Relaxed structures: Fd-3m ZrMo2(111) on C2/c Nb2O5(100)

2 cells of ZrMo2(111) on 2 of Nb2O5(100), with [10-1] along [001]; the film is strained by +4.8% and +3.4% in the plane and −4.0% along its normal. The learned potential PET-MAD placed the film on the substrate, for up to three pairs of terminations. DFT then relaxed up to 6 Å on each side of the interface, with the rest of the substrate held and the rest of the film rigid, and the same atoms of each slab alone.

The interface (24 Mo, 24 Nb, 60 O and 12 Zr atoms), relaxed in r2SCAN+rVV10:
120
Lattice="0 5.5447 0 -9.7361 0 0 0 0 43.2" pbc="T T F"
O -5.008 2.349 7.147
O -0.14 2.349 7.147
O -9.595 5.122 7.15
O -4.726 5.122 7.15
Nb -5.954 0.767 7.948
Nb -1.086 0.767 7.948
O -7.405 2.125 7.932
O -2.537 2.125 7.932
Nb -8.659 3.539 7.947
Nb -3.791 3.539 7.947
O -7.199 4.896 7.93
O -2.331 4.896 7.93
O -5.383 0.87 9.739
O -0.515 0.87 9.739
O -9.223 3.641 9.739
O -4.355 3.641 9.739
O -7.583 0.005 11.075
O -2.716 0.005 11.075
O -7.022 2.777 11.075
O -2.154 2.777 11.075
Nb -6.051 1.32 11.477
Nb -1.183 1.32 11.477
Nb -8.552 4.093 11.477
Nb -3.684 4.093 11.477
O -9.384 2.2 12.282
O -4.516 2.2 12.282
O -5.22 4.972 12.282
O -0.352 4.972 12.282
O -6.95 1.142 13.374
O -2.082 1.142 13.374
O -7.654 3.915 13.374
O -2.786 3.915 13.374
Nb -8.477 2.033 14.19
Nb -3.609 2.033 14.19
Nb -6.127 4.805 14.19
Nb -1.259 4.805 14.19
O -9.46 0.571 14.572
O -4.592 0.571 14.572
O -5.144 3.344 14.572
O -0.276 3.344 14.572
O -7.788 2.5 15.911
O -2.92 2.5 15.911
O -6.816 5.272 15.911
O -1.948 5.272 15.911
O -5.144 1.657 17.251
O -0.276 1.657 17.251
O -9.46 4.429 17.251
O -4.592 4.429 17.251
Nb -6.127 0.195 17.633
Nb -1.259 0.195 17.633
Nb -8.477 2.967 17.633
Nb -3.609 2.967 17.633
O -7.654 1.086 18.448
O -2.786 1.086 18.448
O -6.95 3.858 18.448
O -2.082 3.858 18.448
O -9.456 2.741 19.541
O -4.585 2.738 19.537
O -5.179 5.541 19.523
O -0.329 5.542 19.526
Nb -5.974 3.85 20.231
Nb -1.123 3.839 20.23
Nb -8.51 1.007 20.418
Nb -3.631 1.024 20.447
O -7.287 2.641 20.994
O -2.423 2.661 20.993
O -7.23 5.35 21.118
O -2.368 5.323 21.161
O -4.985 3.972 21.947
O -4.887 1.073 22.035
O -0.142 3.892 21.987
O -9.683 0.971 22.065
Nb -8.553 2.535 22.631
Nb -3.715 2.64 22.668
Nb -1.246 5.324 23.131
Nb -6.138 5.46 23.104
O -2.448 1.222 23.382
O -7.332 4.013 23.422
O -2.391 3.827 23.619
O -7.274 1.423 23.663
O -4.686 2.528 24.542
O -9.545 2.611 24.55
O -9.613 5.311 24.606
O -4.763 5.366 24.576
Zr -3.215 1.152 25.382
Zr -8.091 3.996 25.399
Mo -6.216 1.11 25.539
Mo -1.396 4.022 25.559
Zr -9.593 1.254 26.175
Zr -4.718 3.899 26.175
Mo -7.037 5.452 27.721
Mo -7.067 2.618 27.802
Mo -2.195 2.619 27.759
Mo -2.193 5.339 27.76
Mo -4.62 1.232 27.922
Mo -9.485 3.995 27.93
Zr -9.469 1.247 29.396
Zr -4.597 4.013 29.394
Mo -2.962 1.232 29.936
Mo -7.835 4.029 29.936
Zr -6.226 1.245 30.423
Zr -1.358 4.018 30.423
Mo -1.357 1.243 32.017
Mo -8.663 2.628 32.016
Mo -3.792 2.626 32.018
Mo -6.226 4.015 32.017
Mo -8.66 5.399 32.018
Mo -3.795 5.401 32.016
Zr -6.229 1.242 33.569
Zr -1.361 4.015 33.569
Mo -9.48 1.242 34.121
Mo -4.612 4.015 34.121
Zr -2.994 1.244 34.687
Zr -7.862 4.016 34.687
Mo -7.794 1.242 36.066
Mo -5.475 2.568 36.068
Mo -0.6 2.675 36.065
Mo -2.926 4.014 36.066
Mo -0.607 5.34 36.068
Mo -5.468 5.447 36.065

The strained slab of Fd-3m ZrMo2(111) alone (24 Mo and 12 Zr atoms), relaxed in r2SCAN+rVV10:
36
Lattice="0 5.5447 0 -9.7361 0 0 0 0 24" pbc="T T F"
Zr -2.968 1.197 6.681
Zr -7.836 3.969 6.681
Mo -6.25 1.195 7.152
Mo -1.382 3.967 7.152
Zr -9.477 1.198 7.563
Zr -4.608 3.97 7.563
Mo -4.607 1.197 9.037
Mo -9.475 3.97 9.037
Mo -7.054 2.59 9.056
Mo -2.187 2.576 9.056
Mo -7.055 5.349 9.056
Mo -2.186 5.363 9.056
Zr -9.487 1.197 10.637
Zr -4.619 3.97 10.637
Mo -3.001 1.197 11.13
Mo -7.869 3.969 11.13
Zr -6.245 1.198 11.65
Zr -1.377 3.971 11.65
Mo -1.376 1.196 13.244
Mo -8.681 2.581 13.243
Mo -3.81 2.579 13.245
Mo -6.244 3.968 13.244
Mo -8.678 5.352 13.245
Mo -3.813 5.354 13.243
Zr -6.248 1.195 14.796
Zr -1.38 3.968 14.796
Mo -9.499 1.195 15.348
Mo -4.631 3.968 15.348
Zr -3.012 1.197 15.915
Zr -7.88 3.969 15.915
Mo -7.812 1.195 17.293
Mo -5.494 2.521 17.295
Mo -0.619 2.628 17.293
Mo -2.944 3.967 17.293
Mo -0.626 5.293 17.295
Mo -5.487 5.4 17.293
